Relaxed structures from a DFT study of the reaction (O)2Al(OiPr)* + H2O → (O)2Al(OH)* + iPrOH (co-reactant's ligand exchange; following O-H* + AlMe2(OiPr) → O-AlMe(OiPr)* + CH4 and then O-H* + O-AlMe(OiPr)* → (O)2Al(OiPr)* + CH4; the grafted Al is bonded to one Al, two O and one OH of the surface) on hydroxylated α-Al2O3(0001), with 15.3 bridging OH per nm²

They can include metastable forms and reference structures, such as a clean host or a free molecule. Learned potentials proposed many of the starting structures, and made any amorphous part.

A slab (Al50H20O85), relaxed in r2SCAN+rVV10 with the first 35 atoms held:
155
Lattice="12.5758 0 0 -6.2879 10.891 0 0 0 25" pbc="T T F"
Al 0.001 0 6
Al 8.085 1.556 6
Al 3.594 3.112 6
Al -0.897 4.668 6
Al 7.187 6.224 6
Al 2.696 7.78 6
Al -1.796 9.335 6
O 11.002 0.59 6.137
O 1.299 1.069 6.137
O 3.871 1.453 6.137
O 6.511 2.146 6.137
O 9.383 2.625 6.137
O -0.621 3.009 6.137
O 2.019 3.702 6.137
O 4.892 4.181 6.137
O 7.464 4.565 6.137
O -2.472 5.258 6.137
O 0.401 5.737 6.137
O 2.972 6.121 6.137
O 5.612 6.814 6.137
O -4.091 7.293 6.137
O -1.519 7.677 6.137
O 1.121 8.369 6.137
O 3.994 8.848 6.137
O 6.565 9.233 6.137
O -3.37 9.925 6.137
O -0.498 10.404 6.137
O 2.074 10.788 6.137
Al 5.39 1.038 7.002
Al 0.899 2.594 7.002
Al 8.984 4.149 7.002
Al 4.492 5.705 7.002
Al 0.001 7.261 7.002
Al -4.49 8.817 7.002
Al 3.594 10.373 7.002
Al 2.694 0.518 7.281
Al 10.779 2.073 7.282
Al 6.292 3.63 7.281
Al 1.796 5.188 7.277
Al -2.695 6.743 7.278
Al 5.39 8.298 7.283
Al 0.901 9.855 7.28
O 4.275 0.07 8.282
O 6.79 0.559 8.278
O 9.6 0.931 8.279
O -0.214 1.619 8.281
O 2.298 2.118 8.283
O 5.111 2.492 8.285
O 7.869 3.174 8.282
O 10.379 3.667 8.275
O 0.615 4.046 8.284
O 3.381 4.727 8.281
O 5.892 5.222 8.284
O 8.699 5.598 8.279
O -1.125 6.293 8.265
O 1.401 6.786 8.275
O 4.211 7.154 8.278
O 6.971 7.843 8.281
O -3.094 8.341 8.276
O -0.287 8.717 8.277
O 2.479 9.4 8.281
O 4.993 9.892 8.28
O -4.775 10.269 8.278
Al 3.602 3.106 9.149
Al 8.092 1.55 9.154
Al -0.919 4.669 9.15
Al 7.195 6.222 9.155
Al 2.702 7.785 9.163
Al -1.805 9.341 9.152
Al -6.286 10.886 9.155
Al 5.395 1.034 9.616
Al 0.891 2.587 9.61
Al 8.98 4.144 9.62
Al 4.509 5.704 9.606
Al -0.019 7.293 9.587
Al -4.494 8.814 9.614
Al 3.597 10.364 9.62
O 0.165 5.651 10.4
O 2.982 6.32 10.441
O 8.365 0.113 10.465
O 11.191 0.476 10.47
O 1.12 0.965 10.467
O 3.869 1.68 10.463
O 6.701 2.03 10.469
O 9.202 2.514 10.47
O -0.615 3.232 10.463
O 2.221 3.606 10.474
O 4.696 4.086 10.504
O 7.461 4.783 10.469
O -2.288 5.129 10.475
O 5.804 6.698 10.468
O 8.303 7.181 10.465
O -1.528 7.903 10.455
O 1.307 8.239 10.467
O 3.804 8.729 10.473
O 6.566 9.455 10.465
O -3.186 9.814 10.466
O -0.679 10.295 10.467
Al 1.709 5.23 11.179
Al 2.699 0.511 11.391
Al 10.789 2.075 11.396
Al 6.303 3.621 11.398
Al -2.684 6.724 11.385
Al 5.39 8.295 11.394
Al 0.914 9.835 11.388
Al 12.558 0.021 11.728
Al 8.072 1.564 11.727
Al 3.586 3.116 11.732
Al 7.168 6.242 11.728
Al -1.813 9.347 11.722
Al -0.869 4.667 11.762
Al 2.659 7.74 11.778
O 6.95 0.427 12.612
H 4.829 0.591 12.648
O 9.614 1.099 12.57
O -0.409 1.546 12.626
O 2.454 2 12.611
O 5.133 2.63 12.56
O 7.672 3.09 12.631
O -2.011 3.552 12.632
O 0.692 4.279 12.575
O 6.043 5.104 12.623
O 8.71 5.759 12.57
O -1.303 6.216 12.61
O 1.639 6.552 12.607
H -0.562 6.846 12.623
O 4.244 7.304 12.563
O 6.774 7.765 12.627
O -2.94 8.215 12.604
H 7.53 8.376 12.647
O -0.269 8.858 12.561
O 2.271 9.293 12.634
O 5.142 9.779 12.61
O -4.763 10.435 12.569
O -2.214 10.87 12.624
H 0.332 2.175 12.664
H 8.426 3.703 12.658
H 3.039 9.889 12.655
H 4.02 5.2 12.829
O 3.271 4.567 12.867
H 7.343 0.142 13.44
H 6.443 4.821 13.45
H -2.556 7.937 13.438
H 5.519 9.494 13.446
H 9.783 1.347 13.478
H 2.823 1.719 13.452
H 5.301 2.853 13.475
H -1.604 3.263 13.453
H 8.88 6.012 13.477
H 4.388 7.53 13.482
H -0.094 9.109 13.468
H -4.598 10.678 13.479
Al 1.723 5.168 13.663
O 1.801 5.098 15.361
H 1.147 5.462 15.952

A slab (Al50H20O85), relaxed in r2SCAN+rVV10 with the first 35 atoms held:
155
Lattice="12.5758 0 0 -6.2879 10.891 0 0 0 25" pbc="T T F"
Al 0.001 0 6
Al 8.085 1.556 6
Al 3.594 3.112 6
Al -0.897 4.668 6
Al 7.187 6.224 6
Al 2.696 7.78 6
Al -1.796 9.335 6
O 11.002 0.59 6.137
O 1.299 1.069 6.137
O 3.871 1.453 6.137
O 6.511 2.146 6.137
O 9.383 2.625 6.137
O -0.621 3.009 6.137
O 2.019 3.702 6.137
O 4.892 4.181 6.137
O 7.464 4.565 6.137
O -2.472 5.258 6.137
O 0.401 5.737 6.137
O 2.972 6.121 6.137
O 5.612 6.814 6.137
O -4.091 7.293 6.137
O -1.519 7.677 6.137
O 1.121 8.369 6.137
O 3.994 8.848 6.137
O 6.565 9.233 6.137
O -3.37 9.925 6.137
O -0.498 10.404 6.137
O 2.074 10.788 6.137
Al 5.39 1.038 7.002
Al 0.899 2.594 7.002
Al 8.984 4.149 7.002
Al 4.492 5.705 7.002
Al 0.001 7.261 7.002
Al -4.49 8.817 7.002
Al 3.594 10.373 7.002
Al 2.694 0.518 7.281
Al 10.779 2.073 7.282
Al 6.292 3.63 7.281
Al 1.796 5.188 7.277
Al -2.695 6.743 7.278
Al 5.391 8.298 7.283
Al 0.901 9.855 7.28
O 4.275 0.07 8.282
O 6.79 0.559 8.279
O 9.6 0.931 8.279
O -0.214 1.619 8.281
O 2.298 2.118 8.283
O 5.111 2.492 8.285
O 7.869 3.174 8.283
O 10.379 3.666 8.275
O 0.615 4.046 8.284
O 3.381 4.727 8.281
O 5.892 5.222 8.284
O 8.699 5.598 8.279
O -1.124 6.293 8.266
O 1.402 6.786 8.275
O 4.211 7.154 8.278
O 6.971 7.843 8.281
O -3.094 8.341 8.276
O -0.287 8.717 8.277
O 2.48 9.4 8.281
O 4.993 9.892 8.28
O -4.775 10.269 8.278
Al 3.601 3.106 9.149
Al 8.092 1.55 9.154
Al -0.919 4.669 9.15
Al 7.195 6.222 9.155
Al 2.702 7.785 9.162
Al -1.805 9.34 9.152
Al -6.286 10.886 9.155
Al 5.395 1.034 9.616
Al 0.891 2.586 9.61
Al 8.98 4.144 9.62
Al 4.509 5.704 9.606
Al -0.019 7.293 9.587
Al -4.494 8.814 9.614
Al 3.597 10.364 9.62
O 0.165 5.651 10.4
O 2.982 6.321 10.441
O 8.365 0.113 10.465
O 11.191 0.476 10.47
O 1.12 0.965 10.467
O 3.869 1.68 10.464
O 6.7 2.03 10.47
O 9.202 2.515 10.471
O -0.615 3.232 10.463
O 2.22 3.606 10.474
O 4.696 4.086 10.504
O 7.46 4.783 10.469
O -2.288 5.129 10.474
O 5.804 6.698 10.468
O 8.303 7.181 10.465
O -1.528 7.903 10.455
O 1.308 8.241 10.465
O 3.804 8.729 10.472
O 6.566 9.455 10.465
O -3.186 9.813 10.467
O -0.679 10.294 10.467
Al 1.711 5.23 11.179
Al 2.699 0.51 11.391
Al 10.789 2.075 11.396
Al 6.303 3.622 11.398
Al -2.684 6.724 11.384
Al 5.39 8.295 11.394
Al 0.913 9.835 11.387
Al 12.558 0.021 11.728
Al 8.071 1.564 11.728
Al 3.585 3.116 11.732
Al 7.169 6.242 11.728
Al -1.813 9.347 11.723
Al -0.869 4.667 11.762
Al 2.66 7.742 11.776
O 6.948 0.427 12.611
H 4.831 0.589 12.649
O 9.614 1.099 12.57
O -0.41 1.545 12.626
O 2.454 2 12.612
O 5.131 2.633 12.563
O 7.672 3.09 12.631
O -2.011 3.552 12.632
O 0.692 4.281 12.578
O 6.043 5.105 12.624
O 8.71 5.758 12.57
O -1.303 6.216 12.609
O 1.636 6.557 12.603
H -0.562 6.847 12.618
O 4.244 7.305 12.563
O 6.774 7.765 12.627
O -2.94 8.215 12.604
H 7.53 8.376 12.647
O -0.268 8.857 12.559
O 2.271 9.294 12.634
O 5.142 9.778 12.61
O -4.763 10.435 12.569
O -2.213 10.869 12.625
H 0.333 2.174 12.665
H 8.425 3.703 12.658
H 3.038 9.891 12.656
H 4.015 5.204 12.826
O 3.265 4.572 12.862
H 7.34 0.14 13.439
H -2.556 7.935 13.439
H 5.519 9.493 13.445
H 9.782 1.348 13.478
H 2.827 1.716 13.45
H 5.296 2.86 13.478
H -1.603 3.264 13.454
H 6.444 4.823 13.45
H 8.881 6.011 13.476
H 4.387 7.531 13.482
H -0.083 9.088 13.469
H -4.598 10.679 13.479
Al 1.719 5.178 13.663
O 1.795 5.132 15.361
H 1.187 5.572 15.949

A slab (Al50H20O85), relaxed in r2SCAN+rVV10 with the first 35 atoms held:
155
Lattice="12.5758 0 0 -6.2879 10.891 0 0 0 25" pbc="T T F"
Al 0.001 0 6
Al 8.085 1.556 6
Al 3.594 3.112 6
Al -0.897 4.668 6
Al 7.187 6.224 6
Al 2.696 7.78 6
Al -1.796 9.335 6
O 11.002 0.59 6.137
O 1.299 1.069 6.137
O 3.871 1.453 6.137
O 6.511 2.146 6.137
O 9.383 2.625 6.137
O -0.621 3.009 6.137
O 2.019 3.702 6.137
O 4.892 4.181 6.137
O 7.464 4.565 6.137
O -2.472 5.258 6.137
O 0.401 5.737 6.137
O 2.972 6.121 6.137
O 5.612 6.814 6.137
O -4.091 7.293 6.137
O -1.519 7.677 6.137
O 1.121 8.369 6.137
O 3.994 8.848 6.137
O 6.565 9.233 6.137
O -3.37 9.925 6.137
O -0.498 10.404 6.137
O 2.074 10.788 6.137
Al 5.39 1.038 7.002
Al 0.899 2.594 7.002
Al 8.984 4.149 7.002
Al 4.492 5.705 7.002
Al 0.001 7.261 7.002
Al -4.49 8.817 7.002
Al 3.594 10.373 7.002
Al 2.694 0.518 7.281
Al 10.779 2.073 7.282
Al 6.292 3.63 7.281
Al 1.796 5.188 7.277
Al -2.695 6.743 7.278
Al 5.39 8.298 7.283
Al 0.901 9.855 7.28
O 4.275 0.07 8.282
O 6.79 0.559 8.278
O 9.6 0.931 8.279
O -0.214 1.619 8.281
O 2.298 2.118 8.283
O 5.111 2.492 8.285
O 7.869 3.174 8.282
O 10.379 3.666 8.275
O 0.615 4.046 8.284
O 3.382 4.727 8.281
O 5.892 5.222 8.284
O 8.699 5.598 8.279
O -1.125 6.293 8.265
O 1.402 6.786 8.275
O 4.211 7.154 8.278
O 6.971 7.843 8.281
O -3.094 8.341 8.276
O -0.287 8.717 8.277
O 2.479 9.4 8.281
O 4.993 9.892 8.28
O -4.775 10.269 8.278
Al 3.602 3.106 9.149
Al 8.092 1.55 9.154
Al -0.919 4.669 9.15
Al 7.195 6.222 9.155
Al 2.702 7.785 9.163
Al -1.805 9.341 9.152
Al -6.286 10.886 9.155
Al 5.395 1.034 9.616
Al 0.891 2.587 9.61
Al 8.98 4.144 9.62
Al 4.509 5.703 9.606
Al -0.019 7.293 9.587
Al -4.494 8.814 9.615
Al 3.597 10.364 9.62
O 0.165 5.651 10.4
O 2.982 6.32 10.442
O 8.365 0.113 10.465
O 11.191 0.476 10.47
O 1.12 0.965 10.467
O 3.869 1.68 10.464
O 6.701 2.03 10.469
O 9.202 2.514 10.471
O -0.616 3.232 10.462
O 2.221 3.606 10.474
O 4.696 4.085 10.504
O 7.461 4.783 10.469
O -2.288 5.129 10.475
O 5.804 6.698 10.469
O 8.303 7.181 10.465
O -1.528 7.903 10.455
O 1.307 8.239 10.467
O 3.804 8.729 10.473
O 6.566 9.455 10.465
O -3.186 9.814 10.466
O -0.679 10.295 10.467
Al 1.709 5.23 11.179
Al 2.699 0.511 11.391
Al 10.789 2.075 11.396
Al 6.303 3.621 11.397
Al -2.684 6.724 11.385
Al 5.39 8.295 11.394
Al 0.913 9.835 11.388
Al 12.558 0.021 11.728
Al 8.071 1.564 11.728
Al 3.586 3.116 11.732
Al 7.169 6.242 11.728
Al -1.813 9.347 11.722
Al -0.869 4.666 11.762
Al 2.659 7.74 11.778
O 6.949 0.427 12.612
H 4.83 0.591 12.648
O 9.614 1.099 12.57
O -0.409 1.546 12.626
O 2.454 2 12.612
O 5.133 2.63 12.56
O 7.672 3.089 12.631
O -2.011 3.552 12.633
O 0.691 4.279 12.575
O 6.043 5.104 12.623
O 8.711 5.759 12.57
O -1.303 6.216 12.61
O 1.639 6.552 12.607
H -0.562 6.846 12.623
O 4.244 7.304 12.563
O 6.774 7.765 12.627
O -2.94 8.215 12.604
H 7.53 8.376 12.647
O -0.269 8.858 12.56
O 2.271 9.293 12.634
O 5.142 9.778 12.61
O -4.763 10.435 12.569
O -2.214 10.87 12.624
H 0.333 2.175 12.664
H 8.426 3.703 12.658
H 3.038 9.889 12.656
H 4.018 5.202 12.827
O 3.27 4.568 12.865
H 7.341 0.142 13.441
H 6.442 4.822 13.45
H -2.556 7.936 13.438
H 5.519 9.494 13.446
H 9.782 1.348 13.479
H 2.824 1.719 13.452
H 5.305 2.85 13.475
H -1.603 3.263 13.453
H 8.879 6.013 13.477
H 4.389 7.531 13.482
H -0.092 9.103 13.468
H -4.598 10.679 13.479
Al 1.722 5.168 13.664
O 1.801 5.094 15.361
H 1.134 5.432 15.953
